Relaxed structures from a DFT study of Sc on Al's site at the antiphase boundary on (112) in RuAl (Pm-3m)

They can include metastable forms and reference structures, such as a clean host or a free molecule. Learned potentials proposed many of the starting structures, and made any amorphous part.

A guest at one site (Al79Ru80Sc), relaxed in r2SCAN:
160
Lattice="8.4377 0 0 0 10.334 0 0 -1.3438 24.4593" pbc="T T T"
Al 2.109 1.097 0.571
Al 6.328 1.097 0.571
Ru 2.11 3.682 0.573
Ru 6.328 3.682 0.573
Al 2.109 6.264 0.571
Al 6.329 6.264 0.571
Ru 2.109 8.847 0.574
Ru 6.329 8.847 0.574
Ru 0 1.952 1.787
Ru 4.219 1.952 1.787
Al 0 4.537 1.782
Al 4.219 4.535 1.785
Ru 0 7.119 1.787
Ru 4.219 7.118 1.788
Al 0 9.703 1.786
Al 4.219 9.702 1.784
Ru 2.11 0.223 3.001
Ru 6.328 0.223 3.001
Al 2.109 2.806 3.001
Al 6.328 2.806 3.001
Ru 2.11 5.39 3.002
Ru 6.328 5.39 3.002
Al 2.11 7.974 3.002
Al 6.328 7.974 3.002
Al 0 1.082 4.213
Al 4.219 1.081 4.216
Ru 0 3.666 4.21
Ru 4.219 3.663 4.216
Al 0 6.248 4.217
Al 4.219 6.247 4.218
Ru 0 8.828 4.215
Ru 4.219 8.829 4.214
Ru 2.111 1.945 5.429
Ru 6.327 1.945 5.429
Al 2.11 4.525 5.436
Al 6.328 4.525 5.436
Ru 2.109 7.108 5.43
Ru 6.328 7.108 5.43
Al 2.109 9.694 5.429
Al 6.329 9.694 5.429
Ru 0 0.22 6.635
Ru 4.219 0.216 6.638
Al 0 2.804 6.642
Ru 0 5.386 6.643
Ru 4.219 5.383 6.644
Al 4.219 2.793 6.662
Al 0 7.959 6.654
Al 4.219 7.958 6.653
Ru 2.108 8.812 7.848
Ru 6.329 8.812 7.848
Al 2.118 1.056 7.862
Al 6.32 1.056 7.862
Ru 2.11 3.653 7.863
Ru 6.327 3.653 7.863
Al 2.108 6.218 7.878
Al 6.329 6.218 7.878
Al 0 4.51 9.047
Al 4.219 4.502 9.049
Al 0 9.664 9.018
Al 4.219 9.657 9.027
Ru 0 1.924 9.065
Ru 4.219 1.916 9.117
Ru 0 7.08 9.112
Ru 4.219 7.077 9.105
Al 2.108 2.708 10.237
Al 6.33 2.708 10.237
Al 2.12 7.861 10.216
Al 6.318 7.861 10.216
Ru 2.151 0.09 10.376
Ru 6.286 0.09 10.376
Ru 2.116 5.287 10.44
Ru 6.322 5.287 10.44
Al 0 6.179 11.449
Al 4.219 6.205 11.45
Sc 0 0.98 11.477
Al 4.219 1.033 11.454
Ru 0 8.725 11.526
Ru 4.219 3.632 11.566
Ru 0 3.658 11.566
Ru 4.219 8.784 11.556
Ru 2.101 9.318 12.816
Ru 6.336 9.318 12.816
Ru 2.113 4.123 12.853
Ru 6.324 4.123 12.853
Al 2.107 6.73 12.933
Al 6.33 6.73 12.933
Al 2.153 1.575 13.012
Al 6.285 1.575 13.012
Ru 0 2.477 13.998
Ru 4.219 2.476 13.995
Ru 0 7.632 13.957
Ru 4.219 7.632 13.959
Al 0 -0.133 14.187
Al 4.219 -0.126 14.161
Al 0 5.048 14.158
Al 4.219 5.05 14.161
Ru 2.113 0.669 15.306
Ru 6.324 0.669 15.306
Ru 2.108 5.841 15.272
Ru 6.329 5.841 15.272
Al 2.107 8.418 15.336
Al 6.33 8.418 15.336
Al 2.109 3.254 15.366
Al 6.328 3.254 15.366
Al 0 1.529 16.526
Al 4.219 1.526 16.526
Ru 0 4.11 16.543
Ru 4.219 4.103 16.535
Al 0 6.698 16.508
Al 4.219 6.694 16.509
Ru 0 9.264 16.538
Ru 4.219 9.259 16.528
Al 2.112 -0.213 17.739
Al 6.326 -0.213 17.739
Al 2.112 4.961 17.73
Al 6.326 4.961 17.73
Ru 2.109 7.533 17.743
Ru 6.329 7.533 17.743
Ru 2.109 2.369 17.755
Ru 6.329 2.369 17.755
Ru 0 0.639 18.962
Ru 4.219 0.64 18.961
Al 0 3.224 18.96
Al 4.219 3.226 18.958
Ru 0 5.808 18.956
Ru 4.219 5.811 18.958
Al 0 8.389 18.959
Al 4.219 8.391 18.954
Ru 2.11 -1.081 20.175
Ru 6.328 -1.081 20.175
Al 2.109 1.502 20.175
Al 6.329 1.502 20.175
Ru 2.11 4.09 20.174
Ru 6.328 4.09 20.174
Al 2.109 6.671 20.17
Al 6.329 6.671 20.17
Al 0 -0.223 21.389
Al 4.219 -0.223 21.388
Ru 0 2.362 21.389
Ru 4.219 2.362 21.387
Al 0 4.945 21.386
Al 4.219 4.945 21.387
Ru 0 7.527 21.387
Ru 4.219 7.528 21.387
Ru 2.11 0.632 22.602
Ru 6.328 0.632 22.602
Al 2.11 3.215 22.604
Al 6.328 3.215 22.604
Ru 2.109 5.8 22.6
Ru 6.328 5.8 22.6
Al 2.109 8.382 22.606
Al 6.328 8.382 22.606
Ru 0 -1.098 23.817
Ru 4.219 -1.098 23.816
Al 0 1.486 23.818
Al 4.219 1.486 23.818
Ru 0 4.071 23.814
Ru 4.219 4.07 23.815
Al 0 6.653 23.818
Al 4.219 6.653 23.818

A guest at one site (Al79Ru80Sc), relaxed in r2SCAN:
160
Lattice="8.4377 0 0 0 10.334 0 0 -1.3438 24.4593" pbc="T T T"
Al 2.109 1.098 0.571
Al 6.328 1.098 0.57
Ru 2.109 3.682 0.572
Ru 6.328 3.681 0.572
Al 2.109 6.267 0.566
Al 6.328 6.265 0.57
Ru 2.109 8.849 0.573
Ru 6.328 8.848 0.574
Ru 0 1.956 1.786
Ru 4.219 1.956 1.786
Al 4.22 4.54 1.782
Al 8.437 4.54 1.782
Ru 0 7.123 1.788
Ru 4.219 7.123 1.788
Al 0 9.707 1.785
Al 4.219 9.707 1.785
Ru 2.109 0.229 3.002
Ru 6.328 0.228 3.002
Al 2.109 2.813 3.002
Al 6.328 2.813 3.002
Ru 2.109 5.4 2.995
Ru 6.328 5.397 3.003
Al 2.109 7.981 3.004
Al 6.328 7.979 3.005
Al 0.001 1.092 4.216
Al 4.218 1.092 4.216
Ru -0.001 3.675 4.212
Ru 4.219 3.675 4.212
Al 0 6.257 4.221
Al 4.219 6.257 4.221
Ru 0 8.838 4.218
Ru 4.219 8.838 4.218
Ru 2.109 1.957 5.432
Ru 6.328 1.954 5.429
Al 6.328 4.539 5.438
Al 2.109 4.55 5.415
Ru 2.109 7.124 5.436
Ru 6.328 7.121 5.439
Al 2.109 9.703 5.433
Al 6.328 9.704 5.435
Ru 0.003 0.229 6.64
Ru 4.216 0.229 6.64
Al 4.23 2.812 6.644
Al 8.427 2.812 6.644
Ru 0 5.403 6.653
Ru 4.219 5.403 6.653
Al 0 7.976 6.665
Al 4.218 7.976 6.665
Ru 2.109 3.684 7.811
Al 2.109 1.065 7.865
Al 6.328 1.061 7.859
Ru 6.328 3.675 7.868
Al 6.328 6.243 7.894
Al 2.109 6.252 7.889
Ru 2.109 8.835 7.866
Ru 6.328 8.834 7.864
Al 4.223 9.684 9.045
Al 8.433 9.684 9.045
Ru 4.266 1.916 9.081
Ru 8.39 1.916 9.081
Al -0.001 4.529 9.058
Al 4.219 4.529 9.058
Ru 4.223 7.107 9.124
Ru 8.434 7.107 9.124
Sc 2.109 2.725 10.243
Al 2.109 7.888 10.244
Al 6.328 7.899 10.246
Al 6.328 2.737 10.252
Ru 2.109 0.087 10.43
Ru 6.328 0.142 10.444
Ru 6.328 5.313 10.463
Ru 2.109 5.366 10.468
Al 4.225 1.054 11.447
Al 8.432 1.054 11.447
Al 4.225 6.24 11.463
Al 8.432 6.24 11.463
Ru 4.239 3.665 11.578
Ru 8.418 3.665 11.578
Ru 4.222 8.823 11.558
Ru 8.435 8.823 11.558
Ru 2.109 9.256 12.838
Ru 6.328 9.264 12.844
Al 6.328 1.524 12.947
Ru 2.109 4.109 12.875
Ru 6.328 4.102 12.867
Al 2.109 6.686 12.949
Al 2.109 1.518 12.956
Al 6.328 6.69 12.952
Ru 4.222 2.446 13.961
Ru 8.434 2.446 13.961
Ru 4.22 7.612 13.954
Ru 8.437 7.612 13.954
Al 0 -0.14 14.149
Al 4.219 -0.14 14.149
Al 0 5.033 14.163
Al 4.218 5.033 14.163
Ru 2.109 0.644 15.273
Ru 6.328 0.642 15.275
Ru 2.109 5.822 15.29
Ru 6.328 5.813 15.283
Al 2.109 8.392 15.344
Al 6.328 8.39 15.345
Al 2.109 3.221 15.356
Al 6.328 3.221 15.354
Al 0 1.509 16.507
Al 4.219 1.509 16.507
Ru 0 4.082 16.531
Ru 4.219 4.082 16.531
Al 4.221 6.679 16.509
Al 8.436 6.679 16.509
Ru 0.001 9.249 16.526
Ru 4.218 9.249 16.526
Al 2.109 -0.228 17.727
Al 6.328 -0.229 17.727
Ru 2.109 2.346 17.745
Ru 6.328 2.347 17.745
Al 2.109 4.936 17.732
Al 6.328 4.938 17.731
Ru 2.109 7.517 17.745
Ru 6.328 7.517 17.745
Ru 0 0.627 18.952
Ru 4.219 0.627 18.952
Al 0.001 3.21 18.953
Al 4.218 3.21 18.953
Ru 0 5.795 18.952
Ru 4.219 5.795 18.952
Al 0 8.378 18.951
Al 4.219 8.378 18.951
Ru 2.109 -1.091 20.169
Ru 6.328 -1.09 20.17
Al 2.109 1.491 20.17
Al 6.328 1.491 20.17
Ru 2.109 4.076 20.171
Ru 6.328 4.076 20.169
Al 2.109 6.658 20.169
Al 6.328 6.658 20.169
Al 0 -0.231 21.383
Al 4.219 -0.231 21.383
Ru 0 2.353 21.384
Ru 4.219 2.353 21.384
Al 0 4.936 21.383
Al 4.219 4.936 21.383
Ru 0 7.52 21.383
Ru 4.219 7.52 21.383
Ru 2.109 0.626 22.599
Ru 6.328 0.626 22.598
Al 2.109 3.209 22.602
Al 6.328 3.209 22.602
Ru 2.109 5.794 22.597
Ru 6.328 5.794 22.598
Al 2.109 8.377 22.601
Al 6.328 8.376 22.602
Ru 0 -1.1 23.813
Ru 4.219 -1.1 23.813
Al 0 1.484 23.815
Al 4.219 1.484 23.815
Ru 0 4.068 23.813
Ru 4.219 4.068 23.813
Al 0 6.651 23.816
Al 4.219 6.651 23.816

A guest at one site (Al79Ru80Sc), relaxed in r2SCAN:
160
Lattice="8.4377 0 0 0 10.334 0 0 -1.3438 24.4593" pbc="T T T"
Al 2.109 1.1 0.569
Al 6.328 1.1 0.569
Ru 2.109 3.683 0.57
Ru 6.328 3.683 0.57
Al 2.11 6.267 0.566
Al 6.328 6.267 0.566
Ru 2.11 8.851 0.57
Ru 6.328 8.851 0.57
Ru 0 1.962 1.785
Ru 4.219 1.961 1.786
Al 0 4.546 1.782
Al 4.219 4.545 1.781
Ru 0 7.132 1.777
Ru 4.219 7.129 1.786
Al 0 9.714 1.781
Al 4.219 9.711 1.785
Ru 2.109 0.238 3.002
Ru 6.328 0.238 3.002
Al 2.108 2.822 3.001
Al 6.329 2.822 3.001
Ru 2.111 5.408 2.997
Ru 6.327 5.408 2.997
Al 2.11 7.988 3.003
Al 6.327 7.988 3.003
Al 0 1.103 4.213
Al 4.219 1.104 4.218
Ru 0 3.687 4.214
Ru 4.219 3.684 4.21
Al 0 6.282 4.191
Al 4.219 6.271 4.219
Ru 0 8.856 4.213
Ru 4.219 8.854 4.22
Ru 2.103 1.967 5.433
Ru 6.335 1.967 5.433
Al 2.119 4.557 5.42
Al 6.319 4.557 5.42
Ru 2.111 7.14 5.439
Ru 6.327 7.14 5.439
Al 2.108 9.722 5.44
Al 6.33 9.722 5.44
Ru 0 0.26 6.645
Ru 4.219 0.253 6.647
Al 4.219 2.815 6.636
Ru 0 5.451 6.587
Al 0 2.836 6.657
Ru 4.219 5.426 6.651
Al 0 8.019 6.66
Al 4.219 8.003 6.669
Ru 2.162 3.669 7.833
Ru 6.276 3.669 7.833
Al 2.12 1.085 7.891
Al 6.318 1.085 7.891
Al 2.114 6.271 7.893
Al 6.323 6.271 7.893
Ru 2.113 8.861 7.869
Ru 6.325 8.861 7.869
Sc 0 4.555 9.046
Ru 0 1.908 9.11
Ru 4.219 1.975 9.13
Al 4.219 4.568 9.068
Ru 4.219 7.142 9.131
Ru 0 7.203 9.13
Al 0 9.728 9.054
Al 4.219 9.731 9.058
Al 2.101 2.756 10.249
Al 6.336 2.756 10.249
Al 2.12 7.929 10.258
Al 6.318 7.929 10.258
Ru 2.111 0.17 10.463
Ru 6.327 0.17 10.463
Ru 2.151 5.359 10.495
Ru 6.287 5.359 10.495
Al 0 1.092 11.455
Al 4.219 1.108 11.457
Al 0 6.272 11.46
Al 4.219 6.298 11.482
Ru 0 3.664 11.624
Ru 4.219 3.69 11.57
Ru 0 8.861 11.563
Ru 4.219 8.869 11.563
Ru 2.108 9.233 12.846
Ru 6.33 9.233 12.846
Al 2.105 1.484 12.948
Al 6.333 1.484 12.948
Ru 2.118 4.056 12.863
Ru 6.32 4.056 12.863
Al 2.106 6.653 12.952
Al 6.332 6.653 12.952
Ru 4.219 2.411 13.944
Ru 0 7.581 13.942
Ru 4.219 7.584 13.945
Ru 0 2.407 13.975
Al 0 -0.168 14.15
Al 4.219 -0.166 14.146
Al 0 5.002 14.155
Al 4.219 5.002 14.156
Ru 2.11 0.612 15.276
Ru 6.327 0.612 15.276
Ru 2.111 5.781 15.276
Ru 6.327 5.781 15.276
Al 2.109 8.359 15.34
Al 6.329 8.359 15.34
Al 2.114 3.19 15.35
Al 6.324 3.19 15.35
Al 0 1.48 16.508
Al 4.219 1.485 16.501
Ru 0 4.055 16.527
Ru 4.219 4.058 16.529
Al 0 6.652 16.5
Al 4.219 6.654 16.502
Ru 0 9.221 16.524
Ru 4.219 9.223 16.524
Al 2.109 -0.252 17.725
Al 6.329 -0.252 17.725
Ru 2.11 2.325 17.743
Ru 6.327 2.325 17.743
Al 2.109 4.915 17.727
Al 6.329 4.915 17.727
Ru 2.109 7.493 17.739
Ru 6.329 7.493 17.739
Ru 4.219 0.61 18.948
Al 0 3.192 18.949
Ru 0 5.777 18.948
Ru 4.219 5.777 18.948
Al 0 8.359 18.948
Al 4.219 8.36 18.947
Ru 0 0.609 18.951
Al 4.219 3.193 18.951
Ru 2.11 -1.105 20.166
Ru 6.328 -1.105 20.166
Al 2.11 1.476 20.168
Al 6.328 1.476 20.168
Ru 2.109 4.062 20.167
Ru 6.329 4.062 20.167
Al 2.109 6.644 20.165
Al 6.328 6.644 20.165
Al 0 -0.241 21.381
Al 4.219 -0.241 21.38
Ru 0 2.342 21.381
Ru 4.219 2.341 21.381
Al 0 4.927 21.38
Al 4.219 4.925 21.379
Ru 0 7.51 21.379
Ru 4.219 7.509 21.379
Ru 2.11 0.619 22.596
Ru 6.328 0.619 22.596
Al 2.11 3.203 22.599
Al 6.328 3.203 22.599
Ru 2.111 5.787 22.595
Ru 6.327 5.787 22.595
Al 2.109 8.369 22.599
Al 6.328 8.369 22.599
Ru 0 -1.102 23.81
Ru 4.219 -1.102 23.812
Al 0 1.481 23.813
Al 4.219 1.482 23.813
Ru 0 4.065 23.81
Ru 4.219 4.065 23.81
Al 0 6.65 23.809
Al 4.219 6.649 23.813

A guest at one site (Al79Ru80Sc), relaxed in r2SCAN:
160
Lattice="8.4377 0 0 0 10.334 0 0 -1.3438 24.4593" pbc="T T T"
Ru 2.164 3.657 0.537
Ru 6.274 3.657 0.537
Al 2.12 1.083 0.566
Al 6.318 1.083 0.566
Al 2.107 6.261 0.573
Al 6.331 6.261 0.573
Ru 2.113 8.846 0.572
Ru 6.325 8.846 0.572
Ru 0 1.897 1.79
Ru 4.219 1.961 1.796
Sc 0 4.546 1.792
Al 4.219 4.548 1.789
Ru 4.219 7.134 1.79
Ru 0 7.196 1.795
Al 0 9.714 1.79
Al 4.219 9.715 1.79
Ru 2.112 0.246 3.016
Ru 6.325 0.246 3.016
Al 2.106 2.831 3.013
Al 6.332 2.831 3.013
Al 2.12 8.008 3.019
Al 6.318 8.008 3.019
Ru 2.165 5.435 3.05
Ru 6.273 5.435 3.05
Al 0 1.094 4.24
Al 4.219 1.11 4.232
Ru 4.219 3.686 4.234
Al 0 6.27 4.229
Ru 0 8.853 4.235
Ru 4.219 8.866 4.237
Ru 0 3.665 4.305
Al 4.219 6.297 4.259
Ru 2.111 1.974 5.454
Ru 6.326 1.974 5.454
Al 2.12 4.56 5.47
Al 6.318 4.56 5.47
Ru 2.102 7.147 5.459
Ru 6.336 7.147 5.459
Al 2.107 9.729 5.454
Al 6.331 9.729 5.454
Ru 0 0.257 6.67
Ru 4.219 0.26 6.664
Al 0 2.826 6.707
Al 4.219 2.84 6.68
Ru 0 5.429 6.666
Ru 4.219 5.43 6.673
Al 0 8.007 6.685
Al 4.219 8.006 6.679
Al 2.11 1.102 7.906
Al 6.327 1.102 7.906
Ru 2.11 3.696 7.888
Ru 6.327 3.696 7.888
Al 2.107 6.268 7.908
Al 6.33 6.268 7.908
Ru 2.109 8.865 7.883
Ru 6.328 8.865 7.883
Ru 0 1.971 9.139
Ru 4.219 1.973 9.133
Al 0 4.563 9.065
Al 4.219 4.563 9.067
Ru 0 7.142 9.134
Ru 4.219 7.141 9.131
Al 0 9.729 9.067
Al 4.219 9.73 9.063
Al 2.11 2.751 10.262
Al 6.328 2.751 10.262
Al 2.111 7.92 10.259
Al 6.327 7.92 10.259
Ru 2.11 0.172 10.464
Ru 6.327 0.172 10.464
Ru 2.11 5.339 10.463
Ru 6.328 5.339 10.463
Al 0 1.1 11.461
Al 4.219 1.105 11.457
Al 0 6.269 11.457
Al 4.219 6.272 11.456
Ru 0 3.69 11.557
Ru 4.219 3.693 11.557
Ru 0 8.858 11.557
Ru 4.219 8.861 11.557
Ru 2.109 4.059 12.84
Ru 6.328 4.059 12.84
Ru 2.109 9.227 12.839
Ru 6.329 9.227 12.839
Al 2.11 1.481 12.941
Al 6.328 1.481 12.941
Al 2.109 6.648 12.939
Al 6.329 6.648 12.939
Ru 0 2.411 13.934
Ru 4.219 2.412 13.934
Ru 0 7.58 13.933
Ru 4.219 7.58 13.933
Al 0 -0.169 14.138
Al 4.219 -0.168 14.138
Al 0 4.999 14.137
Al 4.219 4.999 14.137
Ru 2.11 0.611 15.265
Ru 6.328 0.611 15.265
Al 2.109 3.189 15.331
Al 6.328 3.189 15.331
Ru 2.11 5.778 15.263
Ru 6.328 5.778 15.263
Al 2.109 8.356 15.331
Al 6.329 8.356 15.331
Al 0 1.484 16.489
Al 4.219 1.484 16.489
Ru 0 4.055 16.513
Ru 4.219 4.055 16.511
Al 0 6.653 16.484
Al 4.219 6.651 16.488
Ru 0 9.223 16.512
Ru 4.219 9.221 16.513
Al 2.11 -0.253 17.714
Al 6.328 -0.253 17.714
Ru 2.109 2.324 17.728
Ru 6.329 2.324 17.728
Al 2.11 4.914 17.711
Al 6.328 4.914 17.711
Ru 2.11 7.492 17.728
Ru 6.327 7.492 17.728
Ru 0 0.608 18.935
Ru 4.219 0.607 18.938
Al 0 3.191 18.938
Al 4.219 3.191 18.934
Ru 0 5.779 18.928
Ru 4.219 5.776 18.936
Al 0 8.36 18.935
Al 4.219 8.357 18.939
Ru 2.11 -1.108 20.156
Ru 6.328 -1.108 20.156
Al 2.107 1.475 20.155
Al 6.331 1.475 20.155
Ru 2.111 4.062 20.151
Ru 6.326 4.062 20.151
Al 2.111 6.641 20.157
Al 6.327 6.641 20.157
Al 0 4.935 21.343
Al 0 -0.243 21.366
Al 4.219 -0.243 21.372
Ru 0 2.341 21.371
Ru 4.219 2.337 21.363
Al 4.219 4.923 21.371
Ru 0 7.511 21.367
Ru 4.219 7.509 21.373
Ru 2.102 0.613 22.585
Ru 6.335 0.613 22.585
Al 2.12 3.201 22.577
Al 6.318 3.201 22.577
Ru 2.11 5.786 22.59
Ru 6.327 5.786 22.59
Al 2.107 8.367 22.594
Al 6.331 8.367 22.594
Ru 0 4.089 23.738
Ru 0 -1.099 23.805
Ru 4.219 -1.111 23.804
Al 0 1.485 23.813
Al 4.219 1.46 23.783
Ru 4.219 4.067 23.807
Al 4.219 6.646 23.81
Al 0 6.662 23.803

A guest at one site (Al79Ru80Sc), relaxed in r2SCAN:
160
Lattice="8.4377 0 0 0 10.334 0 0 -1.3438 24.4593" pbc="T T T"
Sc 2.109 1.102 0.575
Al 6.328 1.101 0.574
Ru 6.328 3.687 0.574
Ru 2.109 3.75 0.579
Al 2.109 6.268 0.574
Al 6.328 6.268 0.574
Ru 2.109 8.786 0.574
Ru 6.328 8.848 0.58
Ru 4.274 1.991 1.833
Ru 8.383 1.991 1.833
Al 4.229 4.565 1.798
Al 8.427 4.565 1.798
Ru 4.222 7.136 1.798
Ru 8.435 7.136 1.798
Al 0.003 9.721 1.792
Al 4.216 9.721 1.792
Ru 6.328 0.239 3.018
Al 2.109 2.822 3.014
Al 6.328 2.847 3.044
Ru 2.109 5.406 3.02
Ru 6.328 5.418 3.021
Al 2.109 7.979 3.025
Al 6.328 7.994 3.018
Ru 2.109 0.219 3.088
Ru 0.008 3.695 4.239
Ru 4.211 3.695 4.239
Al 0.002 6.277 4.233
Al 4.216 6.277 4.233
Ru 4.22 8.856 4.234
Ru 8.436 8.856 4.234
Al 4.23 1.109 4.25
Al 8.426 1.109 4.25
Ru 2.109 1.976 5.455
Ru 6.328 1.98 5.464
Al 2.109 4.561 5.46
Al 6.328 4.561 5.454
Ru 2.109 7.138 5.46
Ru 6.328 7.143 5.454
Al 2.109 9.715 5.483
Al 6.328 9.73 5.455
Ru 4.22 0.259 6.671
Ru 8.437 0.259 6.671
Al 0.002 2.838 6.68
Al 4.216 2.838 6.68
Ru 0 5.429 6.665
Ru 4.219 5.429 6.665
Al -0.001 8.006 6.679
Al 4.219 8.006 6.679
Al 2.109 1.101 7.905
Al 6.328 1.101 7.906
Ru 2.109 3.697 7.883
Ru 6.328 3.697 7.881
Al 2.109 6.267 7.908
Al 6.328 6.269 7.904
Ru 2.109 8.86 7.89
Ru 6.328 8.863 7.882
Ru 0 1.973 9.131
Ru 4.219 1.973 9.131
Al -0.001 4.562 9.063
Al 4.22 4.562 9.063
Ru 0 7.139 9.131
Ru 4.219 7.139 9.131
Al -0.001 9.728 9.066
Al 4.219 9.728 9.066
Al 2.109 2.752 10.257
Al 6.328 2.753 10.257
Al 2.109 7.917 10.261
Al 6.328 7.919 10.257
Ru 2.109 0.172 10.46
Ru 6.328 0.172 10.462
Ru 2.109 5.338 10.462
Ru 6.328 5.339 10.461
Al 0.001 1.102 11.454
Al 4.218 1.102 11.454
Al 0 6.269 11.455
Al 4.219 6.269 11.455
Ru 0 3.692 11.555
Ru 4.219 3.692 11.555
Ru 0 8.858 11.555
Ru 4.219 8.858 11.555
Ru 2.109 4.059 12.837
Ru 6.328 4.059 12.837
Ru 2.109 9.227 12.838
Ru 6.328 9.225 12.838
Al 2.109 1.481 12.939
Al 6.328 1.48 12.937
Al 2.109 6.649 12.938
Al 6.328 6.648 12.939
Ru 4.22 2.412 13.931
Ru 8.437 2.412 13.931
Ru 0 7.579 13.932
Ru 4.219 7.579 13.932
Al 0 -0.169 14.136
Al 4.219 -0.169 14.136
Al 0 4.998 14.136
Al 4.219 4.998 14.136
Ru 2.109 0.61 15.262
Ru 6.328 0.611 15.261
Al 2.109 3.19 15.326
Al 6.328 3.189 15.329
Ru 2.109 5.778 15.261
Ru 6.328 5.778 15.263
Al 2.109 8.356 15.329
Al 6.328 8.356 15.33
Al 0 1.484 16.484
Al 4.219 1.484 16.484
Ru -0.001 4.055 16.511
Ru 4.22 4.055 16.511
Al 0 6.651 16.487
Al 4.219 6.651 16.487
Ru 0 9.221 16.51
Ru 4.219 9.221 16.51
Al 2.109 -0.254 17.713
Al 6.328 -0.254 17.711
Ru 2.109 2.327 17.718
Ru 6.328 2.324 17.727
Al 2.109 4.914 17.71
Al 6.328 4.912 17.714
Ru 2.109 7.49 17.725
Ru 6.328 7.49 17.728
Ru 4.22 0.61 18.93
Ru 8.436 0.61 18.93
Al -0.001 3.19 18.937
Al 4.22 3.19 18.937
Ru 0 5.773 18.935
Ru 4.219 5.773 18.935
Al 0.002 8.357 18.935
Al 4.217 8.357 18.935
Al 2.109 1.486 20.129
Ru 6.328 9.224 20.148
Ru 2.109 -1.107 20.155
Al 6.328 1.473 20.156
Ru 2.109 4.064 20.151
Ru 6.328 4.061 20.157
Al 2.109 6.641 20.151
Al 6.328 6.641 20.157
Al 4.229 -0.243 21.356
Al 8.427 -0.243 21.356
Ru 4.22 2.342 21.373
Ru 8.436 2.342 21.373
Al 0.003 4.923 21.373
Al 4.216 4.923 21.373
Ru 0.007 7.503 21.368
Ru 4.212 7.503 21.368
Ru 2.109 0.642 22.522
Ru 6.328 0.621 22.59
Al 2.109 3.216 22.587
Al 6.328 3.2 22.595
Ru 2.109 5.79 22.589
Ru 6.328 5.776 22.587
Al 6.328 8.347 22.568
Al 2.109 8.373 22.597
Ru 4.273 -1.129 23.775
Ru 8.383 -1.129 23.775
Al 0.003 1.476 23.815
Al 4.216 1.476 23.815
Ru 4.222 4.061 23.809
Ru 8.435 4.061 23.809
Al 4.229 6.632 23.809
Al 8.427 6.632 23.809
